Relaxed structures from a DFT study of the reaction Si2H6(g) → SiH3* + SiH3* (dissociative adsorption) at the two atoms of one dimer (bare Si and bare Si) on otherwise H-covered Si0.25Ge0.75(001)-2×1, strained to the lattice of Si (−3.0%)

They can include metastable forms and reference structures, such as a clean host or a free molecule. Learned potentials proposed many of the starting structures, and made any amorphous part.

A slab (Ge83H46Si29), relaxed in r2SCAN+rVV10 with the first 64 atoms held:
158
Lattice="15.3748 0 0 0 15.3748 0 0 0 22.5" pbc="T T F"
H 1.922 0.773 6
H 5.766 0.773 6
H 9.609 0.773 6
H 13.453 0.773 6
H 1.922 3.07 6
H 5.766 3.07 6
H 9.609 3.07 6
H 13.453 3.07 6
H 1.922 4.617 6
H 9.609 4.617 6
H 13.453 4.617 6
H 5.766 4.654 6.033
H 1.922 6.914 6
H 5.766 6.877 6.033
H 9.609 6.914 6
H 13.453 6.914 6
H 1.922 8.461 6
H 5.766 8.461 6
H 9.609 8.461 6
H 13.453 8.498 6.033
H 13.453 10.72 6.033
H 1.922 10.758 6
H 5.766 10.758 6
H 9.609 10.758 6
H 1.922 12.342 6.033
H 5.766 12.342 6.033
H 9.609 12.305 6
H 13.453 12.305 6
H 1.922 14.564 6.033
H 5.766 14.564 6.033
H 9.609 14.601 6
H 13.453 14.601 6
Ge 1.922 1.922 7.026
Ge 5.766 1.922 7.026
Ge 9.609 1.922 7.026
Ge 13.453 1.922 7.026
Ge 1.922 5.766 7.026
Si 5.766 5.766 7.026
Ge 9.609 5.766 7.026
Ge 13.453 5.766 7.026
Ge 1.922 9.609 7.026
Ge 5.766 9.609 7.026
Ge 9.609 9.609 7.026
Si 13.453 9.609 7.026
Si 1.922 13.453 7.026
Si 5.766 13.453 7.026
Ge 9.609 13.453 7.026
Ge 13.453 13.453 7.026
Ge 0 1.922 8.456
Ge 3.844 1.922 8.456
Si 7.687 1.922 8.456
Ge 11.531 1.922 8.456
Ge 0 5.766 8.456
Si 3.844 5.766 8.456
Ge 7.687 5.766 8.456
Ge 11.531 5.766 8.456
Ge 0 9.609 8.456
Ge 3.844 9.609 8.456
Ge 7.687 9.609 8.456
Si 11.531 9.609 8.456
Ge 0 13.453 8.456
Ge 3.844 13.453 8.456
Si 7.687 13.453 8.456
Ge 11.531 13.453 8.456
Si 7.658 0.001 9.805
Si 11.565 11.508 9.822
Ge 3.842 0.001 9.903
Ge 11.586 0 9.91
Si 15.348 0.003 9.872
Ge 7.643 3.815 9.867
Ge 11.561 3.847 9.904
Ge 15.328 3.845 9.9
Ge 3.872 3.874 9.868
Ge 0.005 7.687 9.907
Ge 3.847 7.658 9.878
Ge 7.674 7.686 9.898
Ge 11.572 7.712 9.877
Ge 3.832 11.527 9.904
Si 15.368 11.526 9.86
Ge 7.663 11.559 9.869
Ge 9.585 3.84 11.246
Ge 1.921 3.858 11.247
Si 1.877 11.506 11.22
Ge 9.653 11.54 11.21
Ge 9.563 15.347 11.207
Si 1.879 15.361 11.201
Si 13.501 0.027 11.347
Si 1.936 7.712 11.251
Ge 9.627 7.722 11.281
Ge 13.454 11.525 11.301
Ge 5.806 15.37 11.348
Ge 5.761 3.839 11.4
Ge 13.445 3.824 11.442
Ge 5.765 7.676 11.38
Ge 13.467 7.681 11.399
Ge 5.763 11.544 11.385
Ge 1.919 1.881 12.598
Ge 9.585 1.899 12.629
Ge 1.92 5.809 12.636
Si 1.924 9.617 12.567
Si 9.646 9.652 12.612
Ge 1.925 13.441 12.57
Si 9.59 13.446 12.588
Ge 9.657 5.767 12.67
Si 13.456 1.869 12.814
Ge 5.773 9.602 12.846
Ge 13.457 13.478 12.77
Ge 5.74 1.904 12.873
Ge 5.783 5.771 12.884
Ge 13.476 5.773 12.921
Ge 13.441 9.63 12.85
Ge 5.785 13.463 12.878
Ge 0.056 1.917 14.148
Si 3.716 1.892 14.142
Ge 11.472 1.9 14.141
Ge 0.129 9.58 14.128
Ge 3.719 9.618 14.13
Si 7.832 13.436 14.126
Si 3.735 13.468 14.114
Ge 11.421 13.457 14.093
Ge 7.768 1.882 14.227
Si 0.125 5.799 14.184
Ge 3.755 5.764 14.217
Ge 11.41 9.542 14.197
Ge 7.814 9.662 14.168
Ge 0.084 13.442 14.15
Ge 7.783 5.742 14.278
Ge 11.459 5.862 14.289
Si 8.821 7.707 15.028
Ge 0.665 3.865 15.441
Si 0.678 7.678 15.432
Ge 10.848 11.537 15.438
Ge 3.177 11.579 15.425
Si 8.421 11.585 15.42
Si 8.389 15.302 15.421
Ge 3.167 15.359 15.423
Ge 3.145 3.783 15.451
Ge 8.455 3.793 15.55
Ge 10.934 3.833 15.49
Ge 3.107 7.71 15.49
Ge 0.704 11.515 15.455
Ge 0.686 15.371 15.466
Ge 10.821 15.354 15.451
Si 11.02 7.73 15.752
H 0.086 7.725 16.799
H 3.793 11.567 16.831
H 7.815 11.583 16.783
H 7.822 15.243 16.8
H 3.77 15.34 16.834
H 3.716 3.748 16.876
H 11.499 3.742 16.916
H 0.086 3.841 16.863
H 3.693 7.781 16.907
H 0.12 11.497 16.875
H 11.423 11.605 16.86
H 11.414 15.316 16.867
H 0.122 15.36 16.894
H 7.875 3.814 16.972

A slab (Ge83H46Si29), relaxed in r2SCAN+rVV10 with the first 64 atoms held:
158
Lattice="15.3748 0 0 0 15.3748 0 0 0 22.5" pbc="T T F"
H 1.922 0.773 6
H 5.766 0.773 6
H 9.609 0.773 6
H 13.453 0.773 6
H 1.922 3.07 6
H 5.766 3.07 6
H 9.609 3.07 6
H 13.453 3.07 6
H 1.922 4.617 6
H 9.609 4.617 6
H 13.453 4.617 6
H 5.766 4.654 6.033
H 1.922 6.914 6
H 5.766 6.877 6.033
H 9.609 6.914 6
H 13.453 6.914 6
H 1.922 8.461 6
H 5.766 8.461 6
H 9.609 8.461 6
H 13.453 8.498 6.033
H 13.453 10.72 6.033
H 1.922 10.758 6
H 5.766 10.758 6
H 9.609 10.758 6
H 1.922 12.342 6.033
H 5.766 12.342 6.033
H 9.609 12.305 6
H 13.453 12.305 6
H 1.922 14.564 6.033
H 5.766 14.564 6.033
H 9.609 14.601 6
H 13.453 14.601 6
Ge 1.922 1.922 7.026
Ge 5.766 1.922 7.026
Ge 9.609 1.922 7.026
Ge 13.453 1.922 7.026
Ge 1.922 5.766 7.026
Si 5.766 5.766 7.026
Ge 9.609 5.766 7.026
Ge 13.453 5.766 7.026
Ge 1.922 9.609 7.026
Ge 5.766 9.609 7.026
Ge 9.609 9.609 7.026
Si 13.453 9.609 7.026
Si 1.922 13.453 7.026
Si 5.766 13.453 7.026
Ge 9.609 13.453 7.026
Ge 13.453 13.453 7.026
Ge 0 1.922 8.456
Ge 3.844 1.922 8.456
Si 7.687 1.922 8.456
Ge 11.531 1.922 8.456
Ge 0 5.766 8.456
Si 3.844 5.766 8.456
Ge 7.687 5.766 8.456
Ge 11.531 5.766 8.456
Ge 0 9.609 8.456
Ge 3.844 9.609 8.456
Ge 7.687 9.609 8.456
Si 11.531 9.609 8.456
Ge 0 13.453 8.456
Ge 3.844 13.453 8.456
Si 7.687 13.453 8.456
Ge 11.531 13.453 8.456
Si 7.653 0 9.804
Si 11.563 11.509 9.82
Ge 3.835 0.001 9.9
Ge 11.58 0 9.911
Si 15.341 0.003 9.875
Ge 7.655 3.818 9.873
Ge 11.574 3.843 9.897
Ge 15.342 3.844 9.897
Ge 3.886 3.876 9.871
Ge 0.007 7.687 9.906
Ge 3.849 7.659 9.879
Ge 7.659 7.686 9.902
Ge 11.556 7.713 9.873
Si -0.001 11.528 9.856
Ge 3.838 11.526 9.907
Ge 7.662 11.558 9.87
Ge 9.611 3.836 11.244
Ge 1.932 3.858 11.247
Si 1.879 11.507 11.219
Ge 9.654 11.536 11.212
Ge 9.557 15.345 11.208
Si 1.873 15.361 11.201
Si 1.935 7.713 11.251
Ge 9.615 7.72 11.282
Ge 13.456 11.538 11.289
Ge 5.796 15.371 11.342
Si 13.49 0.027 11.354
Ge 13.457 3.811 11.431
Ge 5.772 3.855 11.413
Ge 5.753 7.677 11.396
Ge 13.455 7.681 11.383
Ge 5.765 11.533 11.396
Ge 1.916 1.882 12.598
Ge 9.577 1.897 12.63
Ge 1.92 5.81 12.636
Si 1.924 9.618 12.566
Si 9.59 9.65 12.616
Ge 1.92 13.441 12.569
Si 9.578 13.443 12.589
Ge 9.599 5.762 12.668
Si 13.449 1.87 12.824
Ge 13.46 9.633 12.821
Ge 13.449 13.476 12.779
Ge 5.733 1.905 12.863
Ge 5.8 5.778 12.914
Ge 13.493 5.769 12.891
Ge 5.791 9.6 12.873
Ge 5.776 13.467 12.869
Ge 0.053 1.917 14.149
Si 3.713 1.894 14.14
Ge 11.458 1.892 14.149
Ge 0.128 9.583 14.127
Ge 3.718 9.615 14.129
Si 7.815 13.442 14.12
Si 3.73 13.468 14.113
Ge 11.406 13.453 14.1
Ge 7.753 1.891 14.221
Si 0.123 5.796 14.184
Ge 3.754 5.769 14.218
Ge 7.828 9.572 14.212
Ge 11.428 9.64 14.157
Ge 0.081 13.444 14.151
Ge 11.484 5.745 14.265
Ge 7.812 5.862 14.298
Si 10.438 7.696 15.025
Ge 0.663 3.863 15.442
Si 0.668 7.678 15.429
Ge 3.175 11.576 15.423
Si 8.336 11.565 15.404
Si 8.37 15.309 15.416
Ge 3.166 15.36 15.422
Ge 3.143 3.787 15.45
Ge 8.356 3.84 15.527
Ge 10.835 3.789 15.514
Ge 3.098 7.712 15.492
Ge 0.702 11.518 15.456
Ge 10.763 11.562 15.459
Ge 10.802 15.349 15.457
Ge 0.685 15.372 15.467
Si 8.243 7.745 15.757
H 0.063 7.726 16.792
H 3.785 11.569 16.831
H 7.771 11.605 16.784
H 7.802 15.249 16.795
H 3.767 15.34 16.834
H 3.709 3.746 16.877
H 0.078 3.843 16.862
H 11.457 3.756 16.918
H 3.672 7.784 16.913
H 0.112 11.495 16.873
H 11.386 11.577 16.862
H 11.395 15.312 16.873
H 0.118 15.361 16.895
H 7.831 3.803 16.971

A slab (Ge83H46Si29), relaxed in r2SCAN+rVV10 with the first 64 atoms held:
158
Lattice="15.3748 0 0 0 15.3748 0 0 0 27.5" pbc="T T F"
H 1.922 0.773 6
H 5.766 0.773 6
H 9.609 0.773 6
H 13.453 0.773 6
H 1.922 3.07 6
H 5.766 3.07 6
H 9.609 3.07 6
H 13.453 3.07 6
H 1.922 4.617 6
H 9.609 4.617 6
H 13.453 4.617 6
H 5.766 4.654 6.033
H 1.922 6.914 6
H 5.766 6.877 6.033
H 9.609 6.914 6
H 13.453 6.914 6
H 1.922 8.461 6
H 5.766 8.461 6
H 9.609 8.461 6
H 13.453 8.498 6.033
H 13.453 10.72 6.033
H 1.922 10.758 6
H 5.766 10.758 6
H 9.609 10.758 6
H 1.922 12.342 6.033
H 5.766 12.342 6.033
H 9.609 12.305 6
H 13.453 12.305 6
H 1.922 14.564 6.033
H 5.766 14.564 6.033
H 9.609 14.601 6
H 13.453 14.601 6
Ge 1.922 1.922 7.026
Ge 5.766 1.922 7.026
Ge 9.609 1.922 7.026
Ge 13.453 1.922 7.026
Ge 1.922 5.766 7.026
Si 5.766 5.766 7.026
Ge 9.609 5.766 7.026
Ge 13.453 5.766 7.026
Ge 1.922 9.609 7.026
Ge 5.766 9.609 7.026
Ge 9.609 9.609 7.026
Si 13.453 9.609 7.026
Si 1.922 13.453 7.026
Si 5.766 13.453 7.026
Ge 9.609 13.453 7.026
Ge 13.453 13.453 7.026
Ge 0 1.922 8.456
Ge 3.844 1.922 8.456
Si 7.687 1.922 8.456
Ge 11.531 1.922 8.456
Ge 0 5.766 8.456
Si 3.844 5.766 8.456
Ge 7.687 5.766 8.456
Ge 11.531 5.766 8.456
Ge 0 9.609 8.456
Ge 3.844 9.609 8.456
Ge 7.687 9.609 8.456
Si 11.531 9.609 8.456
Ge 0 13.453 8.456
Ge 3.844 13.453 8.456
Si 7.687 13.453 8.456
Ge 11.531 13.453 8.456
Si 7.658 0 9.806
Si 11.565 11.509 9.822
Ge 3.842 0.001 9.903
Ge 11.586 0 9.91
Si 15.348 0.003 9.871
Ge 7.644 3.815 9.867
Ge 11.56 3.847 9.904
Ge 15.328 3.845 9.9
Ge 3.873 3.875 9.868
Ge 0.006 7.688 9.908
Ge 3.847 7.658 9.878
Ge 7.674 7.686 9.898
Ge 11.572 7.713 9.877
Ge 3.833 11.527 9.905
Si 15.369 11.526 9.86
Ge 7.664 11.558 9.869
Ge 9.585 3.839 11.249
Ge 1.922 3.858 11.247
Si 1.876 11.507 11.219
Ge 9.653 11.539 11.212
Ge 9.564 15.347 11.207
Si 1.879 15.36 11.201
Si 13.501 0.026 11.346
Si 1.936 7.712 11.25
Ge 9.627 7.721 11.28
Ge 13.454 11.526 11.301
Ge 5.805 15.37 11.349
Ge 5.762 3.839 11.4
Ge 13.445 3.822 11.441
Ge 5.765 7.674 11.38
Ge 13.467 7.681 11.399
Ge 5.763 11.543 11.386
Ge 1.917 1.881 12.597
Ge 9.584 1.898 12.63
Ge 1.922 5.809 12.635
Si 1.923 9.617 12.565
Si 9.644 9.649 12.612
Ge 1.925 13.441 12.571
Si 9.592 13.446 12.588
Ge 9.657 5.768 12.67
Si 13.456 1.867 12.812
Ge 5.773 9.6 12.845
Ge 13.441 9.63 12.85
Ge 13.457 13.478 12.771
Ge 5.738 1.905 12.873
Ge 5.783 5.769 12.884
Ge 13.476 5.772 12.918
Ge 5.786 13.464 12.877
Ge 0.053 1.918 14.146
Si 3.714 1.894 14.141
Ge 11.472 1.9 14.14
Ge 0.128 9.579 14.126
Ge 3.719 9.617 14.128
Si 7.832 13.435 14.124
Si 3.735 13.467 14.113
Ge 11.421 13.455 14.093
Ge 7.766 1.881 14.228
Si 0.125 5.798 14.18
Ge 3.755 5.764 14.217
Ge 11.408 9.539 14.198
Ge 7.813 9.659 14.168
Ge 0.085 13.441 14.151
Ge 7.783 5.743 14.279
Ge 11.461 5.863 14.288
Si 8.821 7.707 15.034
Ge 0.661 3.865 15.44
Si 0.678 7.677 15.43
Ge 10.846 11.535 15.438
Ge 3.18 11.578 15.424
Si 8.419 11.584 15.417
Si 8.39 15.3 15.42
Ge 3.166 15.36 15.423
Ge 3.141 3.783 15.453
Ge 8.458 3.792 15.548
Ge 10.937 3.833 15.488
Ge 3.107 7.711 15.49
Ge 0.707 11.514 15.455
Ge 0.685 15.372 15.466
Ge 10.822 15.355 15.452
Si 11.022 7.729 15.754
H 0.089 7.722 16.798
H 3.802 11.562 16.827
H 7.815 11.585 16.78
H 7.824 15.236 16.798
H 3.77 15.341 16.834
H 3.714 3.748 16.877
H 11.506 3.74 16.912
H 0.079 3.845 16.86
H 3.692 7.782 16.906
H 0.127 11.493 16.877
H 11.419 11.604 16.86
H 11.415 15.318 16.867
H 0.124 15.361 16.895
H 7.879 3.814 16.971

A slab (Ge83H52Si31), relaxed in r2SCAN+rVV10 with the first 64 atoms held:
166
Lattice="15.3748 0 0 0 15.3748 0 0 0 27.5" pbc="T T F"
H 1.922 0.773 6
H 5.766 0.773 6
H 9.609 0.773 6
H 13.453 0.773 6
H 1.922 3.07 6
H 5.766 3.07 6
H 9.609 3.07 6
H 13.453 3.07 6
H 1.922 4.617 6
H 9.609 4.617 6
H 13.453 4.617 6
H 5.766 4.654 6.033
H 1.922 6.914 6
H 5.766 6.877 6.033
H 9.609 6.914 6
H 13.453 6.914 6
H 1.922 8.461 6
H 5.766 8.461 6
H 9.609 8.461 6
H 13.453 8.498 6.033
H 13.453 10.72 6.033
H 1.922 10.758 6
H 5.766 10.758 6
H 9.609 10.758 6
H 1.922 12.342 6.033
H 5.766 12.342 6.033
H 9.609 12.305 6
H 13.453 12.305 6
H 1.922 14.564 6.033
H 5.766 14.564 6.033
H 9.609 14.601 6
H 13.453 14.601 6
Ge 1.922 1.922 7.026
Ge 5.766 1.922 7.026
Ge 9.609 1.922 7.026
Ge 13.453 1.922 7.026
Ge 1.922 5.766 7.026
Si 5.766 5.766 7.026
Ge 9.609 5.766 7.026
Ge 13.453 5.766 7.026
Ge 1.922 9.609 7.026
Ge 5.766 9.609 7.026
Ge 9.609 9.609 7.026
Si 13.453 9.609 7.026
Si 1.922 13.453 7.026
Si 5.766 13.453 7.026
Ge 9.609 13.453 7.026
Ge 13.453 13.453 7.026
Ge 0 1.922 8.456
Ge 3.844 1.922 8.456
Si 7.687 1.922 8.456
Ge 11.531 1.922 8.456
Ge 0 5.766 8.456
Si 3.844 5.766 8.456
Ge 7.687 5.766 8.456
Ge 11.531 5.766 8.456
Ge 0 9.609 8.456
Ge 3.844 9.609 8.456
Ge 7.687 9.609 8.456
Si 11.531 9.609 8.456
Ge 0 13.453 8.456
Ge 3.844 13.453 8.456
Si 7.687 13.453 8.456
Ge 11.531 13.453 8.456
Si 7.657 0.001 9.805
Si 11.567 11.51 9.82
Ge 3.842 0.001 9.903
Ge 11.584 -0.001 9.909
Si 15.346 0.002 9.871
Ge 7.647 3.817 9.872
Ge 11.558 3.846 9.904
Ge 15.327 3.846 9.9
Ge 3.875 3.875 9.87
Ge 0.006 7.687 9.907
Ge 3.846 7.658 9.878
Ge 7.671 7.686 9.896
Ge 11.571 7.711 9.872
Ge 3.835 11.527 9.905
Si 15.37 11.526 9.859
Ge 7.668 11.558 9.872
Ge 1.921 3.856 11.246
Si 1.879 11.504 11.219
Ge 9.661 11.543 11.213
Ge 9.562 15.349 11.208
Si 1.877 15.357 11.199
Si 13.498 0.025 11.345
Ge 9.588 3.846 11.257
Si 1.936 7.71 11.253
Ge 9.624 7.719 11.27
Ge 13.454 11.527 11.297
Ge 5.804 15.371 11.35
Ge 5.763 3.845 11.407
Ge 13.442 3.823 11.438
Ge 5.761 7.673 11.381
Ge 13.466 7.682 11.393
Ge 5.765 11.541 11.389
Ge 1.914 1.878 12.594
Ge 9.584 1.9 12.632
Ge 1.917 5.806 12.639
Si 1.925 9.615 12.568
Si 9.663 9.646 12.598
Ge 1.924 13.439 12.57
Si 9.59 13.449 12.591
Ge 9.654 5.778 12.673
Si 13.449 1.867 12.808
Ge 5.779 9.596 12.849
Ge 13.433 9.631 12.841
Ge 13.453 13.477 12.768
Ge 5.739 1.907 12.874
Ge 5.784 5.776 12.898
Ge 13.46 5.774 12.91
Ge 5.786 13.464 12.878
Ge 0.047 1.911 14.14
Si 3.71 1.888 14.137
Ge 11.471 1.904 14.144
Ge 0.12 9.582 14.117
Ge 3.721 9.615 14.135
Ge 7.843 9.656 14.131
Ge 0.081 13.44 14.148
Si 7.831 13.441 14.129
Si 3.735 13.466 14.115
Ge 11.421 13.456 14.097
Ge 7.767 1.888 14.231
Si 0.107 5.794 14.172
Ge 3.749 5.756 14.228
Ge 11.413 9.512 14.197
Ge 7.8 5.772 14.274
Ge 11.454 5.893 14.287
Si 8.785 7.735 15.168
Ge 3.118 3.77 15.449
Ge 0.642 3.862 15.431
Si 0.647 7.675 15.42
Ge 10.851 11.522 15.424
Ge 3.173 11.576 15.426
Si 8.421 11.575 15.402
Si 8.39 15.307 15.424
Ge 3.162 15.357 15.422
Ge 8.458 3.811 15.539
Ge 10.938 3.85 15.475
Ge 3.072 7.707 15.481
Ge 0.699 11.511 15.453
Ge 0.681 15.369 15.463
Ge 10.823 15.356 15.454
Si 11.069 7.735 15.809
H 5.993 9.061 16.731
H 0.062 7.724 16.79
H 3.789 11.564 16.834
H 7.813 11.552 16.767
H 7.824 15.246 16.804
H 3.765 15.343 16.834
H 3.668 3.711 16.882
H 0.066 3.838 16.854
H 11.497 3.754 16.905
H 3.622 7.785 16.916
H 8.085 7.849 16.874
H 0.116 11.492 16.873
H 11.416 11.593 16.851
H 11.413 15.319 16.871
H 0.117 15.36 16.892
H 7.893 3.816 16.97
H 5.532 5.439 16.965
Si 6.798 8.219 17.645
Si 5.841 6.167 18.218
H 7.302 9.021 18.786
H 6.825 5.404 19.024
H 4.605 6.385 19.007

A slab (Ge83H52Si31), relaxed in r2SCAN+rVV10 with the first 64 atoms held:
166
Lattice="15.3748 0 0 0 15.3748 0 0 0 27.5" pbc="T T F"
H 1.922 0.773 6
H 5.766 0.773 6
H 9.609 0.773 6
H 13.453 0.773 6
H 1.922 3.07 6
H 5.766 3.07 6
H 9.609 3.07 6
H 13.453 3.07 6
H 1.922 4.617 6
H 9.609 4.617 6
H 13.453 4.617 6
H 5.766 4.654 6.033
H 1.922 6.914 6
H 5.766 6.877 6.033
H 9.609 6.914 6
H 13.453 6.914 6
H 1.922 8.461 6
H 5.766 8.461 6
H 9.609 8.461 6
H 13.453 8.498 6.033
H 13.453 10.72 6.033
H 1.922 10.758 6
H 5.766 10.758 6
H 9.609 10.758 6
H 1.922 12.342 6.033
H 5.766 12.342 6.033
H 9.609 12.305 6
H 13.453 12.305 6
H 1.922 14.564 6.033
H 5.766 14.564 6.033
H 9.609 14.601 6
H 13.453 14.601 6
Ge 1.922 1.922 7.026
Ge 5.766 1.922 7.026
Ge 9.609 1.922 7.026
Ge 13.453 1.922 7.026
Ge 1.922 5.766 7.026
Si 5.766 5.766 7.026
Ge 9.609 5.766 7.026
Ge 13.453 5.766 7.026
Ge 1.922 9.609 7.026
Ge 5.766 9.609 7.026
Ge 9.609 9.609 7.026
Si 13.453 9.609 7.026
Si 1.922 13.453 7.026
Si 5.766 13.453 7.026
Ge 9.609 13.453 7.026
Ge 13.453 13.453 7.026
Ge 0 1.922 8.456
Ge 3.844 1.922 8.456
Si 7.687 1.922 8.456
Ge 11.531 1.922 8.456
Ge 0 5.766 8.456
Si 3.844 5.766 8.456
Ge 7.687 5.766 8.456
Ge 11.531 5.766 8.456
Ge 0 9.609 8.456
Ge 3.844 9.609 8.456
Ge 7.687 9.609 8.456
Si 11.531 9.609 8.456
Ge 0 13.453 8.456
Ge 3.844 13.453 8.456
Si 7.687 13.453 8.456
Ge 11.531 13.453 8.456
Si 7.657 0 9.803
Si 11.565 11.507 9.824
Ge 3.841 0.001 9.902
Ge 11.587 0 9.908
Si 15.347 0.003 9.871
Ge 7.65 3.817 9.871
Ge 11.565 3.845 9.903
Ge 15.329 3.846 9.9
Ge 3.874 3.874 9.868
Ge 0.003 7.687 9.907
Ge 3.845 7.659 9.878
Ge 7.672 7.686 9.896
Ge 11.57 7.713 9.875
Ge 3.832 11.527 9.904
Si 15.367 11.526 9.86
Ge 7.667 11.558 9.872
Ge 1.923 3.858 11.247
Si 1.876 11.506 11.219
Ge 9.656 11.534 11.219
Ge 9.563 15.346 11.203
Si 1.878 15.361 11.201
Si 13.5 0.026 11.347
Ge 9.595 3.841 11.251
Si 1.934 7.713 11.251
Ge 9.624 7.718 11.275
Ge 13.453 11.524 11.302
Ge 5.803 15.372 11.346
Ge 5.763 3.842 11.401
Ge 13.447 3.825 11.442
Ge 5.762 7.676 11.378
Ge 13.465 7.682 11.399
Ge 5.763 11.543 11.384
Ge 1.918 1.882 12.597
Ge 9.584 1.895 12.627
Ge 1.918 5.81 12.636
Si 1.92 9.617 12.567
Si 9.649 9.64 12.616
Ge 1.923 13.441 12.57
Si 9.592 13.447 12.587
Ge 9.667 5.769 12.666
Si 13.455 1.868 12.811
Ge 5.771 9.601 12.844
Ge 13.454 13.476 12.771
Ge 5.739 1.906 12.871
Ge 5.781 5.774 12.884
Ge 13.469 5.774 12.919
Ge 13.431 9.63 12.851
Ge 5.782 13.466 12.872
Ge 0.054 1.917 14.146
Si 3.715 1.893 14.141
Ge 11.471 1.897 14.135
Ge 0.122 9.58 14.126
Ge 3.717 9.618 14.128
Ge 0.082 13.443 14.15
Si 7.829 13.445 14.116
Si 3.734 13.469 14.113
Ge 11.419 13.454 14.098
Ge 7.766 1.885 14.227
Ge 7.804 5.749 14.242
Si 0.12 5.799 14.182
Ge 3.754 5.765 14.217
Ge 11.407 9.517 14.205
Ge 7.819 9.66 14.152
Ge 11.458 5.883 14.293
Si 8.733 7.718 15.172
Ge 3.142 3.783 15.45
Ge 0.662 3.866 15.439
Si 0.672 7.679 15.43
Ge 10.838 11.526 15.43
Ge 3.175 11.579 15.423
Si 8.407 11.59 15.404
Si 8.388 15.305 15.419
Ge 3.166 15.36 15.422
Ge 8.452 3.805 15.539
Ge 10.936 3.836 15.473
Ge 3.102 7.712 15.488
Ge 0.702 11.514 15.454
Ge 0.685 15.371 15.464
Ge 10.821 15.356 15.451
Si 11.028 7.73 15.788
H 7.826 7.662 16.707
H 0.081 7.725 16.799
H 3.793 11.567 16.829
H 7.792 11.606 16.764
H 7.82 15.241 16.798
H 3.769 15.34 16.834
H 3.714 3.748 16.875
H 11.51 3.718 16.894
H 0.084 3.841 16.862
H 3.688 7.783 16.907
H 0.12 11.498 16.875
H 11.403 11.598 16.858
H 11.411 15.322 16.869
H 0.122 15.361 16.894
H 7.868 3.828 16.963
H 8.98 9.513 17.8
H 9.988 5.467 18.022
Si 8.379 8.19 18.073
H 7.085 8.377 18.789
Si 9.777 6.559 18.998
H 11.057 7.165 19.423
H 9.071 6.013 20.189
